Relaxed structures: CaMgHf2P4

In CaMgHf2P4, one Mg atom in 8 was replaced by In or Au. All runs used one cell of 64 atoms, in which the atoms and the lattice relaxed.

In substituting for Mg in CaMgHf2P4 (P4/mmm), 1 in 8, relaxed in PBE:
{"group": "I4/mmm", "cell": {"a": 10.779, "c": 21.447}, "sites": [["Ca", "8f", 0.25, 0.25, 0.25], ["Ca", "8h", 0.2498, 0.2498, 0], ["Hf", "16n", 0, 0.2497, 0.1248], ["Hf", "16n", 0, 0.2513, 0.3729], ["In", "2b", 0, 0, 0.5], ["Mg", "2a", 0, 0, 0], ["Mg", "4c", 0, 0.5, 0], ["Mg", "4d", 0, 0.5, 0.25], ["Mg", "4e", 0, 0, 0.2481], ["P", "4e", 0, 0, 0.1243], ["P", "4e", 0, 0, 0.372], ["P", "8g", 0, 0.5, 0.1247], ["P", "8i", 0, 0.2512, 0], ["P", "8j", 0, 0.2503, 0.5], ["P", "16m", 0.25, 0.25, 0.3749], ["P", "16n", 0, 0.2504, 0.2496]]}

In substituting for Mg in CaMgHf2P4 (P4/mmm), 1 in 8, relaxed in r2SCAN:
{"group": "I4/mmm", "cell": {"a": 10.771, "c": 21.384}, "sites": [["Ca", "8f", 0.25, 0.25, 0.25], ["Ca", "8h", 0.2498, 0.2498, 0], ["Hf", "16n", 0, 0.2498, 0.1247], ["Hf", "16n", 0, 0.2512, 0.3728], ["In", "2b", 0, 0, 0.5], ["Mg", "2a", 0, 0, 0], ["Mg", "4c", 0, 0.5, 0], ["Mg", "4d", 0, 0.5, 0.25], ["Mg", "4e", 0, 0, 0.2484], ["P", "4e", 0, 0, 0.1245], ["P", "4e", 0, 0, 0.3724], ["P", "8g", 0, 0.5, 0.1246], ["P", "8i", 0, 0.2511, 0], ["P", "8j", 0, 0.2495, 0.5], ["P", "16m", 0.25, 0.25, 0.1251], ["P", "16n", 0, 0.2503, 0.2497]]}

Au substituting for Mg in CaMgHf2P4 (P4/mmm), 1 in 8, relaxed in PBE:
{"group": "I4/mmm", "cell": {"a": 10.77, "c": 21.412}, "sites": [["Au", "2b", 0, 0, 0.5], ["Ca", "8f", 0.25, 0.25, 0.25], ["Ca", "8h", 0.2496, 0.2496, 0], ["Hf", "16n", 0, 0.2488, 0.125], ["Hf", "16n", 0, 0.253, 0.3726], ["Mg", "2a", 0, 0, 0], ["Mg", "4c", 0, 0.5, 0], ["Mg", "4d", 0, 0.5, 0.25], ["Mg", "4e", 0, 0, 0.2476], ["P", "4e", 0, 0, 0.1242], ["P", "4e", 0, 0, 0.3823], ["P", "8g", 0, 0.5, 0.1238], ["P", "8i", 0, 0.2536, 0], ["P", "8j", 0, 0.2391, 0.5], ["P", "16m", 0.2498, 0.2498, 0.1252], ["P", "16n", 0, 0.2489, 0.2504]]}

Au substituting for Mg in CaMgHf2P4 (P4/mmm), 1 in 8, relaxed in r2SCAN:
{"group": "I4/mmm", "cell": {"a": 10.756, "c": 21.361}, "sites": [["Au", "2b", 0, 0, 0.5], ["Ca", "8f", 0.25, 0.25, 0.25], ["Ca", "8h", 0.2497, 0.2497, 0], ["Hf", "16n", 0, 0.2489, 0.1248], ["Hf", "16n", 0, 0.2529, 0.3724], ["Mg", "2a", 0, 0, 0], ["Mg", "4c", 0, 0.5, 0], ["Mg", "4d", 0, 0.5, 0.25], ["Mg", "4e", 0, 0, 0.2473], ["P", "4e", 0, 0, 0.1241], ["P", "4e", 0, 0, 0.3826], ["P", "8g", 0, 0.5, 0.1238], ["P", "8i", 0, 0.2538, 0], ["P", "8j", 0, 0.2383, 0.5], ["P", "16m", 0.2498, 0.2498, 0.1252], ["P", "16n", 0, 0.2487, 0.2505]]}
